Relaxed structures: P-43m Cu3TaTe4(110) on F-43m TiNiSn(110)

1 cell of Cu3TaTe4(110) on 2 of TiNiSn(110), with [001] along [001]; the film is strained by −0.2% and −0.2% in the plane and +0.3% along its normal. The learned potential PET-MAD placed the film on the substrate, for up to three pairs of terminations. DFT then relaxed up to 6 Å on each side of the interface, with the rest of the substrate held and the rest of the film rigid, and the same atoms of each slab alone.

The interface (18 Cu, 22 Ni, 22 Sn, 6 Ta, 24 Te and 22 Ti atoms), relaxed in r2SCAN+rVV10:
114
Lattice="0 5.8931 0 -8.3341 0 0 0 0 60.48" pbc="T T F"
Sn -8.333 2.871 6.701
Sn -4.166 2.871 6.701
Ni -6.25 4.353 6.976
Ni -2.083 4.353 6.976
Ti -8.333 5.792 6.988
Ti -4.166 5.792 6.988
Ni -4.167 1.463 8.924
Ni 0 1.463 8.924
Ti -6.248 2.945 8.893
Ti -2.081 2.945 8.893
Sn -6.25 0.012 8.963
Sn -2.083 0.012 8.963
Ti -8.333 0.003 11.021
Ti -4.166 0.003 11.021
Sn -4.167 2.948 11
Sn 0 2.948 11
Ni -6.25 4.418 11.019
Ni -2.083 4.418 11.019
Sn -6.251 0 13.084
Sn -2.084 0 13.084
Ni -4.167 1.473 13.084
Ni 0 1.473 13.084
Ti -6.251 2.947 13.084
Ti -2.084 2.947 13.084
Ti -4.167 0 15.168
Ti 0 0 15.168
Sn -4.167 2.947 15.168
Sn 0 2.947 15.168
Ni -6.251 4.42 15.168
Ni -2.084 4.42 15.168
Sn -6.251 0 17.251
Sn -2.084 0 17.251
Ni -4.167 1.473 17.251
Ni 0 1.473 17.251
Ti -6.251 2.947 17.251
Ti -2.084 2.947 17.251
Ti -4.167 0 19.335
Ti 0 0 19.335
Sn -4.167 2.947 19.335
Sn 0 2.947 19.335
Ni -6.251 4.42 19.335
Ni -2.084 4.42 19.335
Sn -6.251 0 21.419
Sn -2.084 0 21.419
Ni -4.167 1.473 21.419
Ni 0 1.473 21.419
Ti -6.251 2.947 21.419
Ti -2.084 2.947 21.419
Ti -0.006 0 23.495
Sn -4.165 2.949 23.506
Sn -0.01 2.951 23.514
Ni -6.253 4.41 23.469
Ni -2.089 4.422 23.493
Ti -4.169 5.892 23.482
Sn -6.236 0.008 25.501
Sn -2.118 0.032 25.54
Ni -4.178 1.499 25.606
Ni -0.006 1.461 25.593
Ti -6.244 2.936 25.606
Ti -2.111 2.973 25.637
Ni -6.292 4.382 27.511
Ti -8.298 5.826 27.532
Ti -4.231 5.891 27.648
Sn -0.05 2.947 27.71
Ni -2.099 4.607 27.671
Sn -4.164 2.949 27.779
Cu -2.075 1.103 28.655
Te -6.379 0.096 29.456
Cu -2.963 4.882 29.949
Ta -4.06 1.423 30.502
Te -1.636 2.756 30.67
Te -5.934 3.086 31.159
Te -3.831 5.526 32.493
Te -8.126 5.645 32.744
Cu -1.899 1.298 32.769
Cu -5.922 1.183 32.872
Ta -8.101 1.257 34.903
Te -5.937 2.791 34.905
Te -1.936 2.78 34.903
Cu -8.11 4.2 34.904
Te -3.937 5.622 36.928
Cu -6.021 1.259 36.997
Cu -1.85 1.263 36.999
Te -8.108 5.619 37.067
Ta -3.933 1.257 39.092
Te -6.103 2.78 39.092
Te -1.77 2.791 39.094
Cu -3.943 4.2 39.093
Te -8.104 5.622 41.117
Cu -6.017 1.263 41.188
Cu -1.854 1.259 41.186
Te -3.941 5.619 41.256
Ta -8.101 1.257 43.281
Te -5.937 2.791 43.283
Te -1.936 2.78 43.281
Cu -8.11 4.2 43.282
Te -3.937 5.622 45.306
Cu -6.021 1.259 45.375
Cu -1.85 1.263 45.377
Te -8.108 5.619 45.445
Ta -3.933 1.257 47.47
Te -6.103 2.78 47.47
Te -1.77 2.791 47.472
Cu -3.943 4.2 47.471
Cu -6.026 1.239 49.546
Te -8.123 5.618 49.491
Cu -1.864 1.296 49.579
Te -3.93 5.624 49.634
Te -5.891 2.821 51.595
Ta -8.123 1.257 51.661
Te -1.927 2.758 51.713
Cu -8.106 4.199 51.671
Cu -6.095 1.082 53.349
Te -8.084 5.61 53.859

The strained slab of P-43m Cu3TaTe4(110) alone (18 Cu, 6 Ta and 24 Te atoms), relaxed in r2SCAN+rVV10:
48
Lattice="0 5.8931 0 -8.3341 0 0 0 0 38.4" pbc="T T F"
Te -3.44 5.708 6.652
Te -6.127 2.772 8.418
Te -1.716 2.834 8.649
Ta -3.913 1.362 8.663
Cu -4.057 4.22 8.702
Cu -1.935 5.354 9.036
Cu -6.103 1.43 10.617
Te -8.108 5.666 10.599
Cu -1.926 1.323 10.722
Te -4.066 5.715 10.88
Ta -8.152 1.314 12.779
Te -5.989 2.848 12.781
Te -1.987 2.838 12.779
Cu -8.162 4.258 12.78
Te -3.988 5.679 14.805
Cu -6.072 1.316 14.873
Cu -1.901 1.321 14.875
Te -8.159 5.676 14.943
Ta -3.985 1.314 16.968
Te -6.154 2.838 16.968
Te -1.821 2.848 16.97
Cu -3.994 4.258 16.969
Te -8.155 5.679 18.993
Cu -6.068 1.321 19.064
Cu -1.905 1.316 19.062
Te -3.992 5.676 19.132
Ta -8.152 1.314 21.157
Te -5.989 2.848 21.159
Te -1.987 2.838 21.157
Cu -8.162 4.258 21.158
Te -3.988 5.679 23.182
Cu -6.072 1.316 23.251
Cu -1.901 1.321 23.253
Te -8.159 5.676 23.321
Ta -3.985 1.314 25.346
Te -6.154 2.838 25.346
Te -1.821 2.848 25.348
Cu -3.994 4.258 25.347
Cu -6.077 1.297 27.422
Te -8.174 5.675 27.367
Cu -1.915 1.354 27.455
Te -3.981 5.681 27.51
Ta -8.174 1.314 29.537
Te -5.942 2.878 29.471
Cu -8.157 4.257 29.547
Te -1.978 2.815 29.589
Cu -6.146 1.14 31.225
Te -8.135 5.668 31.736
